Relaxed structures from a DFT study of HCOOH adsorbed on bare cubic TaN(100), distorted

They can include metastable forms and reference structures, such as a clean host or a free molecule. Learned potentials proposed many of the starting structures, and made any amorphous part.

A slab (CH2N48O2Ta48), relaxed in r2SCAN+rVV10 with the first 32 atoms held:
101
Lattice="12.4087 0 0 0 12.4087 0 0 0 22" pbc="T T F"
N 0 0 5
N 3.102 0 5
N 6.204 0 5
N 9.306 0 5
Ta 1.551 1.551 5
Ta 4.653 1.551 5
Ta 7.755 1.551 5
Ta 10.858 1.551 5
N 0 3.102 5
N 3.102 3.102 5
N 6.204 3.102 5
N 9.306 3.102 5
Ta 1.551 4.653 5
Ta 4.653 4.653 5
Ta 7.755 4.653 5
Ta 10.858 4.653 5
N 0 6.204 5
N 3.102 6.204 5
N 6.204 6.204 5
N 9.306 6.204 5
Ta 1.551 7.755 5
Ta 4.653 7.755 5
Ta 7.755 7.755 5
Ta 10.858 7.755 5
N 0 9.306 5
N 3.102 9.306 5
N 6.204 9.306 5
N 9.306 9.306 5
Ta 1.551 10.858 5
Ta 4.653 10.858 5
Ta 7.755 10.858 5
Ta 10.858 10.858 5
N 10.695 1.454 7.039
Ta 6.428 -0.001 7.146
Ta 0.047 0.164 7.143
N 4.695 1.357 7.106
N 1.695 1.675 7.136
N 7.752 1.745 7.1
Ta 12.34 2.942 7.147
N 1.561 4.473 7.112
N 7.733 4.456 7.112
N 10.904 4.702 7.13
N 4.72 4.852 7.104
Ta 0.147 6.192 7.114
Ta 6.439 6.188 7.148
N 4.705 7.581 7.107
N 10.868 7.561 7.14
N 7.723 7.929 7.1
Ta 12.264 9.295 7.106
N 7.7 10.646 7.105
N 1.494 10.786 7.127
N 4.712 11.046 7.108
N 10.877 11.037 7.138
Ta 3.292 3.1 7.202
Ta 6.006 3.094 7.153
Ta 3.027 6.217 7.219
Ta 9.166 6.168 7.179
N 1.543 7.937 7.153
Ta 3.247 9.332 7.189
Ta 5.993 9.312 7.158
Ta 9.403 9.299 7.223
Ta 9.128 12.404 7.194
Ta 3.037 0.009 7.302
Ta 9.405 3.125 7.402
Ta 4.558 1.521 9.226
Ta 7.88 1.546 9.223
N 0.134 3.197 9.25
Ta 7.912 4.576 9.242
Ta 1.712 4.782 9.218
Ta 4.555 4.762 9.219
Ta 1.69 7.646 9.246
Ta 4.538 7.678 9.222
Ta 7.876 7.854 9.212
Ta 10.74 7.882 9.235
Ta 10.721 10.725 9.239
Ta 7.88 10.754 9.218
Ta 4.542 10.906 9.222
Ta 1.643 10.981 9.226
N 6.251 6.218 9.348
N 12.401 9.3 9.345
N 12.383 12.331 9.313
Ta 1.621 1.487 9.376
Ta 10.948 1.605 9.405
N 6.192 3.11 9.352
N 0.033 6.223 9.354
N 6.167 9.298 9.374
N 6.246 12.395 9.359
N 3.113 3.122 9.537
Ta 10.833 4.566 9.483
N 9.337 6.215 9.464
N 3.059 9.318 9.537
N 9.339 12.382 9.519
N 9.294 3.022 9.762
N 3.163 12.4 9.821
N 3.142 6.222 9.935
N 9.287 9.291 9.942
O 0.802 1.565 11.333
C 11.929 1.675 11.35
O 10.968 4.625 11.418
H 11.565 5.285 11.784
H 11.533 1.832 12.367

A slab (CH2N48O2Ta48), relaxed in r2SCAN+rVV10 with the first 32 atoms held:
101
Lattice="12.4087 0 0 0 12.4087 0 0 0 22" pbc="T T F"
N 0 0 5
N 3.102 0 5
N 6.204 0 5
N 9.306 0 5
Ta 1.551 1.551 5
Ta 4.653 1.551 5
Ta 7.755 1.551 5
Ta 10.858 1.551 5
N 0 3.102 5
N 3.102 3.102 5
N 6.204 3.102 5
N 9.306 3.102 5
Ta 1.551 4.653 5
Ta 4.653 4.653 5
Ta 7.755 4.653 5
Ta 10.858 4.653 5
N 0 6.204 5
N 3.102 6.204 5
N 6.204 6.204 5
N 9.306 6.204 5
Ta 1.551 7.755 5
Ta 4.653 7.755 5
Ta 7.755 7.755 5
Ta 10.858 7.755 5
N 0 9.306 5
N 3.102 9.306 5
N 6.204 9.306 5
N 9.306 9.306 5
Ta 1.551 10.858 5
Ta 4.653 10.858 5
Ta 7.755 10.858 5
Ta 10.858 10.858 5
N 4.649 1.375 7.142
N 10.838 1.358 7.138
N 1.589 1.724 7.108
N 7.806 1.704 7.085
Ta 3.282 3.1 7.144
Ta 9.493 3.102 7.121
N 1.594 4.476 7.108
N 7.809 4.5 7.082
N 4.652 4.822 7.147
N 10.839 4.843 7.14
N 4.631 7.56 7.142
N 10.854 7.568 7.144
N 1.599 7.923 7.099
N 7.794 7.935 7.102
Ta 3.292 9.3 7.131
Ta 9.495 9.297 7.134
N 1.603 10.684 7.1
N 7.803 10.672 7.1
N 4.621 11.046 7.137
N 10.839 11.037 7.146
Ta 2.916 0.004 7.152
Ta 6.345 -0.001 7.198
Ta 6.174 3.093 7.243
Ta 12.33 3.101 7.215
Ta 0.139 6.203 7.202
Ta 2.922 6.197 7.152
Ta 6.347 6.202 7.219
Ta 9.132 6.222 7.166
Ta 6.119 9.303 7.21
Ta 12.325 9.306 7.215
Ta 0.133 12.404 7.2
Ta 9.119 12.4 7.168
Ta 1.453 1.631 9.223
Ta 4.757 1.635 9.244
Ta 11.001 1.655 9.24
Ta 1.456 4.569 9.223
Ta 4.743 4.581 9.25
Ta 11.009 4.552 9.243
Ta 1.448 7.824 9.215
Ta 7.649 7.809 9.218
Ta 4.786 7.852 9.242
Ta 10.998 7.86 9.245
Ta 1.447 10.79 9.214
Ta 4.784 10.756 9.236
Ta 7.648 10.8 9.212
Ta 11 10.755 9.246
N 3.098 0.014 9.307
N 9.294 0.008 9.3
Ta 7.667 1.623 9.348
Ta 7.648 4.579 9.287
N 3.101 6.187 9.313
N 9.291 6.195 9.301
N 9.362 3.111 9.355
N 3.129 9.306 9.412
N 9.333 9.309 9.406
N 3.115 3.1 9.45
N 6.155 12.396 9.535
N 12.392 0.002 9.559
N 6.159 6.213 9.561
N 12.394 6.203 9.559
N 0.024 3.103 9.928
N 0.034 9.305 9.917
N 6.234 9.307 9.892
N 6.099 3.119 10.203
O 7.594 1.912 11.416
C 6.787 2.97 11.487
O 7.622 4.273 11.494
H 8.48 4.025 11.867
H 6.179 3.032 12.4

A slab (CH2N48O2Ta48), relaxed in r2SCAN+rVV10 with the first 32 atoms held:
101
Lattice="12.4087 0 0 0 12.4087 0 0 0 22" pbc="T T F"
N 0 0 5
N 3.102 0 5
N 6.204 0 5
N 9.306 0 5
Ta 1.551 1.551 5
Ta 4.653 1.551 5
Ta 7.755 1.551 5
Ta 10.858 1.551 5
N 0 3.102 5
N 3.102 3.102 5
N 6.204 3.102 5
N 9.306 3.102 5
Ta 1.551 4.653 5
Ta 4.653 4.653 5
Ta 7.755 4.653 5
Ta 10.858 4.653 5
N 0 6.204 5
N 3.102 6.204 5
N 6.204 6.204 5
N 9.306 6.204 5
Ta 1.551 7.755 5
Ta 4.653 7.755 5
Ta 7.755 7.755 5
Ta 10.858 7.755 5
N 0 9.306 5
N 3.102 9.306 5
N 6.204 9.306 5
N 9.306 9.306 5
Ta 1.551 10.858 5
Ta 4.653 10.858 5
Ta 7.755 10.858 5
Ta 10.858 10.858 5
N 4.568 1.361 7.117
N 10.829 1.372 7.135
N 7.839 1.635 7.133
N 1.561 1.774 7.106
Ta 9.461 3.114 7.116
N 7.739 4.45 7.115
N 4.66 4.799 7.109
Ta 2.882 6.18 7.059
Ta 9.125 6.189 7.114
N 4.626 7.531 7.137
N 10.777 7.659 7.122
N 1.603 7.912 7.093
N 7.755 7.932 7.133
Ta 9.376 9.426 7.133
N 1.596 10.67 7.103
N 7.639 10.698 7.133
N 4.587 11.034 7.097
N 10.96 11.003 7.14
Ta 9.222 12.274 7.132
Ta 0.169 0.011 7.202
Ta 2.873 0.012 7.159
Ta 6.064 3.045 7.175
Ta 3.303 3.103 7.151
N 1.552 4.481 7.232
N 10.833 4.851 7.15
Ta 0.123 6.21 7.199
Ta 3.324 9.278 7.173
Ta 6.009 9.281 7.203
Ta 12.344 9.302 7.245
Ta 6.255 12.406 7.237
Ta 12.302 3.135 7.265
Ta 6.288 6.182 7.297
N 3.041 6.248 9.11
Ta 4.796 1.427 9.232
Ta 7.631 1.404 9.233
Ta 1.486 1.548 9.208
Ta 10.978 1.661 9.225
Ta 10.986 4.551 9.245
Ta 7.691 4.737 9.225
Ta 7.638 7.663 9.236
Ta 1.387 7.857 9.204
Ta 10.963 7.873 9.232
Ta 1.42 10.774 9.235
Ta 4.761 10.924 9.232
Ta 7.628 10.948 9.24
N 3.151 3.047 9.316
Ta 4.715 4.672 9.322
Ta 4.698 7.609 9.324
Ta 10.961 10.743 9.252
N 9.318 3.1 9.355
N 9.294 6.209 9.362
N 3.105 9.287 9.373
N 9.279 9.298 9.367
N 3.07 12.385 9.389
N 9.312 12.405 9.361
N 6.238 3.077 9.518
Ta 1.529 4.679 9.451
N 12.371 6.222 9.555
N 6.214 9.285 9.552
N 12.368 12.403 9.562
N 0.091 3.101 9.739
N 6.243 6.16 9.749
N 12.406 9.317 9.95
N 6.193 12.377 9.953
O 2.378 5.036 11.262
C 3.752 5.232 11.317
O 4.09 6.774 11.411
H 3.387 7.184 11.934
H 4.118 4.878 12.288

A slab (CH2N48O2Ta48), relaxed in r2SCAN+rVV10 with the first 32 atoms held:
101
Lattice="12.4087 0 0 0 12.4087 0 0 0 22" pbc="T T F"
N 0 0 5
N 3.102 0 5
N 6.204 0 5
N 9.306 0 5
Ta 1.551 1.551 5
Ta 4.653 1.551 5
Ta 7.755 1.551 5
Ta 10.858 1.551 5
N 0 3.102 5
N 3.102 3.102 5
N 6.204 3.102 5
N 9.306 3.102 5
Ta 1.551 4.653 5
Ta 4.653 4.653 5
Ta 7.755 4.653 5
Ta 10.858 4.653 5
N 0 6.204 5
N 3.102 6.204 5
N 6.204 6.204 5
N 9.306 6.204 5
Ta 1.551 7.755 5
Ta 4.653 7.755 5
Ta 7.755 7.755 5
Ta 10.858 7.755 5
N 0 9.306 5
N 3.102 9.306 5
N 6.204 9.306 5
N 9.306 9.306 5
Ta 1.551 10.858 5
Ta 4.653 10.858 5
Ta 7.755 10.858 5
Ta 10.858 10.858 5
Ta 2.916 0.023 7.148
N 4.663 1.379 7.111
N 10.841 1.353 7.129
N 1.566 1.746 7.102
N 7.811 1.685 7.124
Ta 3.309 3.095 7.111
Ta 9.479 3.096 7.133
N 1.571 4.456 7.101
N 7.819 4.504 7.123
N 4.66 4.814 7.123
N 10.834 4.848 7.129
Ta 2.921 6.177 7.15
Ta 9.145 6.247 7.129
N 4.633 7.55 7.115
N 1.618 7.914 7.112
N 7.758 7.957 7.101
Ta 3.292 9.305 7.135
Ta 9.471 9.319 7.115
N 1.617 10.696 7.109
N 7.748 10.662 7.113
N 4.628 11.057 7.126
Ta 9.155 12.356 7.122
Ta 6.127 3.107 7.248
Ta 12.294 3.102 7.235
Ta 0.141 6.214 7.209
Ta 6.337 6.187 7.233
N 10.855 7.599 7.159
Ta 6.066 9.308 7.232
Ta 12.347 9.305 7.227
N 10.87 11.018 7.161
Ta 0.143 12.4 7.213
Ta 6.327 0.01 7.265
Ta 1.456 1.559 9.2
Ta 10.952 1.636 9.225
Ta 1.459 4.641 9.197
Ta 7.646 4.575 9.244
Ta 10.954 4.561 9.223
Ta 7.688 7.687 9.193
Ta 1.445 7.839 9.231
Ta 4.753 7.831 9.208
Ta 1.452 10.774 9.23
Ta 4.763 10.807 9.224
Ta 7.682 10.934 9.215
N 3.095 0.012 9.326
N 9.292 0.025 9.329
Ta 4.752 1.627 9.3
Ta 7.657 1.587 9.258
N 3.08 3.099 9.312
N 3.094 6.188 9.32
N 9.283 6.175 9.321
Ta 11.022 7.873 9.258
Ta 11.022 10.737 9.259
N 9.326 3.099 9.428
Ta 4.757 4.576 9.394
N 3.132 9.308 9.426
N 9.338 9.304 9.36
N 6.177 6.206 9.58
N 12.376 6.207 9.575
N 12.38 12.401 9.582
N 6.292 9.307 9.65
N 6.176 12.407 9.674
N 0.051 3.099 9.758
N 0.037 9.306 9.988
N 6.325 3.067 10.239
O 4.806 4.246 11.438
O 4.741 1.912 11.517
C 5.617 3.199 11.514
H 5.256 1.198 11.922
H 6.212 3.135 12.438

A slab (CH2N48O2Ta48), relaxed in r2SCAN+rVV10 with the first 32 atoms held:
101
Lattice="12.4087 0 0 0 12.4087 0 0 0 22" pbc="T T F"
N 0 0 5
N 3.102 0 5
N 6.204 0 5
N 9.306 0 5
Ta 1.551 1.551 5
Ta 4.653 1.551 5
Ta 7.755 1.551 5
Ta 10.858 1.551 5
N 0 3.102 5
N 3.102 3.102 5
N 6.204 3.102 5
N 9.306 3.102 5
Ta 1.551 4.653 5
Ta 4.653 4.653 5
Ta 7.755 4.653 5
Ta 10.858 4.653 5
N 0 6.204 5
N 3.102 6.204 5
N 6.204 6.204 5
N 9.306 6.204 5
Ta 1.551 7.755 5
Ta 4.653 7.755 5
Ta 7.755 7.755 5
Ta 10.858 7.755 5
N 0 9.306 5
N 3.102 9.306 5
N 6.204 9.306 5
N 9.306 9.306 5
Ta 1.551 10.858 5
Ta 4.653 10.858 5
Ta 7.755 10.858 5
Ta 10.858 10.858 5
Ta 9.156 0.028 7.115
N 4.589 1.404 7.134
N 10.878 1.368 7.107
N 7.733 1.717 7.143
N 1.563 1.756 7.112
Ta 3.286 3.142 7.146
Ta 9.455 3.075 7.114
N 1.536 4.453 7.101
N 7.779 4.498 7.125
N 4.627 4.847 7.104
N 10.831 4.822 7.133
Ta 2.904 6.178 7.15
Ta 9.155 6.236 7.114
N 4.613 7.559 7.112
N 10.867 7.578 7.143
N 1.595 7.923 7.104
N 7.755 7.945 7.15
Ta 3.314 9.281 7.139
Ta 9.459 9.283 7.113
N 1.609 10.666 7.106
N 4.59 11.034 7.124
N 10.843 11.018 7.133
Ta 0.14 0 7.231
Ta 2.894 0.014 7.155
Ta 6.275 0.018 7.246
Ta 6.057 3.105 7.202
Ta 0.142 6.198 7.222
Ta 6.296 6.217 7.235
Ta 6.059 9.31 7.19
Ta 12.327 9.301 7.231
N 7.771 10.707 7.158
Ta 12.268 3.09 7.276
Ta 4.79 1.447 9.242
Ta 1.456 1.515 9.214
Ta 10.96 4.564 9.217
Ta 1.468 4.673 9.206
Ta 4.76 4.728 9.217
Ta 7.624 4.778 9.228
Ta 4.755 7.698 9.225
Ta 7.626 7.662 9.243
Ta 1.431 7.789 9.221
Ta 10.966 7.846 9.234
Ta 10.976 10.734 9.233
Ta 1.439 10.794 9.223
Ta 4.758 10.957 9.229
Ta 7.62 10.957 9.243
Ta 7.668 1.457 9.346
Ta 10.897 1.62 9.301
N 3.141 3.081 9.319
N 9.268 3.145 9.282
N 3.131 9.321 9.335
N 9.301 9.31 9.342
N 9.316 12.361 9.3
N 3.067 6.219 9.414
N 9.294 6.217 9.358
N 3.062 12.398 9.421
N 6.221 3.117 9.524
N 12.362 6.199 9.613
N 6.223 9.311 9.568
N 12.359 12.38 9.573
N 0.083 3.104 9.677
N 6.17 6.216 9.891
N 0.036 9.291 9.87
N 6.178 12.368 10.244
H 6.23 12.369 11.272
O 8.186 1.534 11.432
O 10.451 1.651 11.4
C 9.328 1.613 11.966
H 9.342 1.651 13.064

A slab (CH2N48O2Ta48), relaxed in rev-vdW-DF2 with the first 32 atoms held:
101
Lattice="12.4534 0 0 0 12.4534 0 0 0 22.0792" pbc="T T F"
N 0 0 5.018
N 3.113 0 5.018
N 6.226 0 5.018
N 9.339 0 5.018
Ta 1.557 1.557 5.018
Ta 4.67 1.557 5.018
Ta 7.783 1.557 5.018
Ta 10.897 1.557 5.018
N 0 3.113 5.018
N 3.113 3.113 5.018
N 6.226 3.113 5.018
N 9.339 3.113 5.018
Ta 1.557 4.67 5.018
Ta 4.67 4.67 5.018
Ta 7.783 4.67 5.018
Ta 10.897 4.67 5.018
N 0 6.226 5.018
N 3.113 6.226 5.018
N 6.226 6.226 5.018
N 9.339 6.226 5.018
Ta 1.557 7.783 5.018
Ta 4.67 7.783 5.018
Ta 7.783 7.783 5.018
Ta 10.897 7.783 5.018
N 0 9.339 5.018
N 3.113 9.339 5.018
N 6.226 9.339 5.018
N 9.339 9.339 5.018
Ta 1.557 10.897 5.018
Ta 4.67 10.897 5.018
Ta 7.783 10.897 5.018
Ta 10.897 10.897 5.018
N 1.567 1.73 7.149
N 7.82 1.704 7.114
N 1.57 4.495 7.15
N 7.821 4.522 7.114
N 1.573 7.949 7.144
N 7.789 7.96 7.146
N 1.576 10.727 7.143
N 7.792 10.72 7.143
Ta 2.943 0.002 7.166
Ta 6.353 0.01 7.232
N 4.659 1.392 7.176
N 10.874 1.371 7.159
Ta 3.269 3.113 7.177
Ta 9.497 3.111 7.174
N 4.662 4.83 7.179
N 10.873 4.853 7.162
Ta 0.118 6.226 7.238
Ta 2.946 6.223 7.167
Ta 6.354 6.218 7.244
Ta 9.17 6.245 7.18
N 4.648 7.602 7.169
N 10.885 7.611 7.169
Ta 3.266 9.337 7.174
Ta 9.493 9.337 7.175
N 4.644 11.075 7.164
N 10.878 11.066 7.171
Ta 0.116 12.45 7.239
Ta 9.162 12.442 7.181
Ta 6.182 3.105 7.259
Ta 12.344 3.113 7.255
Ta 6.111 9.339 7.259
Ta 12.343 9.341 7.253
Ta 1.485 1.575 9.26
Ta 4.756 1.634 9.289
Ta 10.997 1.632 9.271
Ta 1.487 4.649 9.26
Ta 4.746 4.603 9.294
Ta 7.687 4.607 9.33
Ta 11.005 4.6 9.275
Ta 1.475 7.804 9.258
Ta 7.696 7.803 9.259
Ta 4.762 7.862 9.28
Ta 11.003 7.866 9.282
Ta 4.758 10.813 9.274
Ta 11.006 10.818 9.285
Ta 1.475 10.877 9.257
Ta 7.696 10.876 9.254
N 3.104 0.011 9.379
N 9.323 0.006 9.362
Ta 7.706 1.616 9.383
N 9.381 3.123 9.422
N 3.107 6.216 9.385
N 9.318 6.218 9.361
N 3.111 3.112 9.479
N 3.12 9.339 9.469
N 9.355 9.342 9.461
N 12.429 0.002 9.618
N 6.182 6.236 9.589
N 12.431 6.227 9.617
N 6.176 12.442 9.568
N 0.039 3.114 9.775
N 0.041 9.339 9.81
N 6.258 9.34 9.787
N 6.12 3.126 10.224
O 7.597 1.911 11.464
C 6.787 2.972 11.522
O 7.635 4.3 11.536
H 8.501 4.049 11.919
H 6.167 3.046 12.435

A slab (CH2N48O2Ta48), relaxed in vdW-DF2 with the first 32 atoms held:
101
Lattice="12.7711 0 0 0 12.7711 0 0 0 22.6424" pbc="T T F"
N 0 0 5.146
N 3.193 0 5.146
N 6.385 0 5.146
N 9.578 0 5.146
Ta 1.596 1.596 5.146
Ta 4.789 1.596 5.146
Ta 7.981 1.596 5.146
Ta 11.175 1.596 5.146
N 0 3.193 5.146
N 3.193 3.193 5.146
N 6.385 3.193 5.146
N 9.578 3.193 5.146
Ta 1.596 4.789 5.146
Ta 4.789 4.789 5.146
Ta 7.981 4.789 5.146
Ta 11.175 4.789 5.146
N 0 6.385 5.146
N 3.193 6.385 5.146
N 6.385 6.385 5.146
N 9.578 6.385 5.146
Ta 1.596 7.981 5.146
Ta 4.789 7.981 5.146
Ta 7.981 7.981 5.146
Ta 11.175 7.981 5.146
N 0 9.578 5.146
N 3.193 9.578 5.146
N 6.385 9.578 5.146
N 9.578 9.578 5.146
Ta 1.596 11.175 5.146
Ta 4.789 11.175 5.146
Ta 7.981 11.175 5.146
Ta 11.175 11.175 5.146
N 4.809 1.445 7.348
N 8.06 1.664 7.349
N 1.668 1.817 7.308
Ta 3.446 3.202 7.307
Ta 9.72 3.229 7.319
N 1.656 4.629 7.314
N 7.999 4.643 7.338
N 4.827 4.958 7.343
Ta 9.413 6.406 7.304
N 4.764 7.757 7.35
N 11.12 7.939 7.344
N 1.689 8.147 7.348
Ta 9.637 9.763 7.34
N 1.675 11.017 7.333
Ta 9.524 12.612 7.342
Ta 0.186 0.023 7.399
Ta 2.98 0.024 7.364
N 11.14 1.429 7.352
N 11.159 5.007 7.366
Ta 0.152 6.424 7.395
Ta 3.002 6.382 7.375
N 8.009 8.206 7.353
Ta 3.424 9.577 7.368
Ta 6.197 9.571 7.436
N 7.838 11.054 7.357
N 11.313 11.316 7.388
N 4.767 11.395 7.351
Ta 12.712 3.211 7.455
Ta 6.506 6.354 7.511
Ta 12.753 9.584 7.512
Ta 6.468 0.051 7.574
Ta 6.324 3.209 7.646
Ta 1.434 1.719 9.513
Ta 11.315 1.763 9.532
Ta 1.453 4.697 9.511
Ta 11.368 4.674 9.54
N 3.225 6.328 9.539
N 9.599 6.448 9.519
Ta 4.895 7.902 9.525
Ta 7.833 7.86 9.508
Ta 11.316 8.158 9.532
Ta 1.472 11.091 9.546
Ta 4.901 11.116 9.532
N 3.157 0.01 9.56
N 9.608 0.024 9.583
Ta 7.934 1.414 9.647
Ta 4.78 1.575 9.608
N 3.111 3.195 9.579
N 9.664 3.234 9.626
Ta 1.434 8.144 9.564
N 9.603 9.613 9.612
Ta 11.356 11.06 9.569
Ta 7.883 11.263 9.553
Ta 4.853 4.607 9.705
Ta 8.069 4.927 9.716
N 3.222 9.557 9.661
N 12.755 0.019 9.798
N 12.746 6.434 9.779
N 6.43 9.553 9.886
N 6.296 6.306 9.967
N 6.258 12.745 9.993
N 0.021 3.209 10.288
N 0.02 9.599 10.333
N 5.376 3.065 11.108
O 7.414 2.052 11.611
O 8.097 4.836 11.695
C 6.365 2.755 11.932
H 8.74 4.247 12.12
H 6.336 3.092 12.97

A slab (CH2N48O2Ta48), relaxed in rev-vdW-DF2 with the first 32 atoms held:
101
Lattice="12.4534 0 0 0 12.4534 0 0 0 22.0792" pbc="T T F"
N 0 0 5.018
N 3.113 0 5.018
N 6.226 0 5.018
N 9.339 0 5.018
Ta 1.557 1.557 5.018
Ta 4.67 1.557 5.018
Ta 7.783 1.557 5.018
Ta 10.897 1.557 5.018
N 0 3.113 5.018
N 3.113 3.113 5.018
N 6.226 3.113 5.018
N 9.339 3.113 5.018
Ta 1.557 4.67 5.018
Ta 4.67 4.67 5.018
Ta 7.783 4.67 5.018
Ta 10.897 4.67 5.018
N 0 6.226 5.018
N 3.113 6.226 5.018
N 6.226 6.226 5.018
N 9.339 6.226 5.018
Ta 1.557 7.783 5.018
Ta 4.67 7.783 5.018
Ta 7.783 7.783 5.018
Ta 10.897 7.783 5.018
N 0 9.339 5.018
N 3.113 9.339 5.018
N 6.226 9.339 5.018
N 9.339 9.339 5.018
Ta 1.557 10.897 5.018
Ta 4.67 10.897 5.018
Ta 7.783 10.897 5.018
Ta 10.897 10.897 5.018
N 10.941 1.376 7.105
N 10.849 4.821 7.143
N 4.671 4.855 7.142
N 10.869 7.615 7.141
N 10.891 11.077 7.148
Ta 2.96 0.003 7.197
Ta 9.194 0.04 7.18
N 4.628 1.419 7.16
N 1.568 1.742 7.155
N 7.76 1.72 7.152
Ta 3.27 3.148 7.164
Ta 6.106 3.104 7.246
Ta 9.51 3.078 7.172
Ta 12.318 3.115 7.246
N 1.561 4.509 7.174
N 7.811 4.487 7.15
Ta 2.968 6.223 7.17
Ta 9.18 6.233 7.178
N 4.681 7.604 7.151
N 1.559 7.936 7.175
N 7.807 7.975 7.163
Ta 3.269 9.295 7.159
Ta 9.518 9.342 7.162
Ta 12.336 9.333 7.237
Ta 6.115 9.352 7.237
N 1.59 10.705 7.153
N 7.817 10.755 7.192
N 4.615 11.034 7.153
Ta 0.129 0.001 7.285
Ta 6.3 0.007 7.252
Ta 0.089 6.221 7.251
Ta 6.35 6.23 7.261
Ta 1.487 1.477 9.272
Ta 4.783 1.466 9.29
Ta 10.886 1.549 9.324
N 9.322 3.156 9.326
Ta 4.738 4.67 9.254
Ta 7.684 4.747 9.263
Ta 10.996 4.742 9.263
Ta 1.436 4.766 9.289
Ta 1.435 7.689 9.292
Ta 7.7 7.724 9.272
Ta 10.985 7.734 9.261
Ta 4.755 7.802 9.263
Ta 10.991 10.866 9.254
Ta 1.509 10.955 9.269
Ta 4.763 10.965 9.278
Ta 7.667 10.962 9.297
Ta 7.727 1.484 9.376
N 3.148 3.092 9.357
N 9.351 9.341 9.374
N 3.143 9.355 9.369
N 9.341 12.377 9.402
N 3.108 0.002 9.521
N 3.1 6.232 9.452
N 9.326 6.233 9.473
N 0.025 3.115 9.564
N 6.243 3.116 9.585
N 0.041 9.33 9.62
N 6.249 9.346 9.638
N 6.177 6.236 9.735
N 12.421 12.437 9.68
N 12.428 6.229 9.91
N 6.202 12.412 10.265
H 6.245 12.422 11.302
O 10.497 1.618 11.437
O 8.217 1.563 11.478
C 9.369 1.614 12.014
H 9.387 1.659 13.118

A slab (CH2N48O2Ta48), relaxed in vdW-DF2 with the first 32 atoms held:
101
Lattice="12.7711 0 0 0 12.7711 0 0 0 22.6424" pbc="T T F"
N 0 0 5.146
N 3.193 0 5.146
N 6.385 0 5.146
N 9.578 0 5.146
Ta 1.596 1.596 5.146
Ta 4.789 1.596 5.146
Ta 7.981 1.596 5.146
Ta 11.175 1.596 5.146
N 0 3.193 5.146
N 3.193 3.193 5.146
N 6.385 3.193 5.146
N 9.578 3.193 5.146
Ta 1.596 4.789 5.146
Ta 4.789 4.789 5.146
Ta 7.981 4.789 5.146
Ta 11.175 4.789 5.146
N 0 6.385 5.146
N 3.193 6.385 5.146
N 6.385 6.385 5.146
N 9.578 6.385 5.146
Ta 1.596 7.981 5.146
Ta 4.789 7.981 5.146
Ta 7.981 7.981 5.146
Ta 11.175 7.981 5.146
N 0 9.578 5.146
N 3.193 9.578 5.146
N 6.385 9.578 5.146
N 9.578 9.578 5.146
Ta 1.596 11.175 5.146
Ta 4.789 11.175 5.146
Ta 7.981 11.175 5.146
Ta 11.175 11.175 5.146
N 11.345 1.482 7.279
N 7.837 1.713 7.327
N 1.63 1.769 7.334
N 1.635 4.583 7.309
N 8.024 4.686 7.337
N 4.727 5.002 7.325
Ta 9.498 6.498 7.328
N 4.734 7.812 7.341
N 1.642 8.137 7.325
Ta 9.667 9.457 7.322
N 1.666 10.957 7.319
N 11.133 11.283 7.346
Ta 9.546 0.189 7.363
N 4.729 1.447 7.372
Ta 9.636 3.016 7.365
Ta 3.416 3.222 7.37
Ta 6.193 3.225 7.406
N 11.118 4.859 7.362
Ta 0.17 6.345 7.429
Ta 2.951 6.361 7.379
N 11.253 7.81 7.391
N 7.914 8.151 7.4
Ta 3.431 9.577 7.36
Ta 6.206 9.606 7.407
N 8.028 11.124 7.361
N 4.722 11.364 7.365
Ta 0.198 12.737 7.408
Ta 2.954 12.762 7.386
Ta 6.414 0.024 7.545
Ta 6.429 6.409 7.508
Ta 12.724 9.562 7.504
Ta 12.717 3.187 7.556
Ta 11.284 4.65 9.548
Ta 1.449 4.707 9.546
Ta 7.832 4.939 9.534
Ta 1.441 8.077 9.548
Ta 1.45 11.045 9.55
Ta 11.32 11.021 9.537
Ta 4.921 11.294 9.548
Ta 7.862 11.314 9.527
Ta 4.94 1.47 9.57
Ta 1.418 1.688 9.562
Ta 11.188 1.686 9.631
N 3.186 3.169 9.56
N 9.512 3.273 9.566
Ta 4.94 4.927 9.554
N 3.177 6.395 9.604
N 9.539 6.404 9.604
Ta 7.825 7.84 9.58
Ta 4.928 7.888 9.558
Ta 11.312 8.123 9.568
N 3.203 9.581 9.576
N 9.604 9.588 9.59
N 9.607 12.716 9.577
N 3.173 12.762 9.615
Ta 7.891 1.499 9.665
N 6.391 3.21 9.777
N 12.713 6.369 9.82
N 6.428 9.593 9.804
N 12.736 12.755 9.774
N 0.028 3.215 10.202
N 6.358 6.395 10.304
N 0.018 9.568 10.296
N 6.368 12.727 10.591
H 6.427 12.724 11.619
O 8.418 1.562 11.797
O 10.708 1.673 11.768
C 9.573 1.624 12.343
H 9.588 1.633 13.439
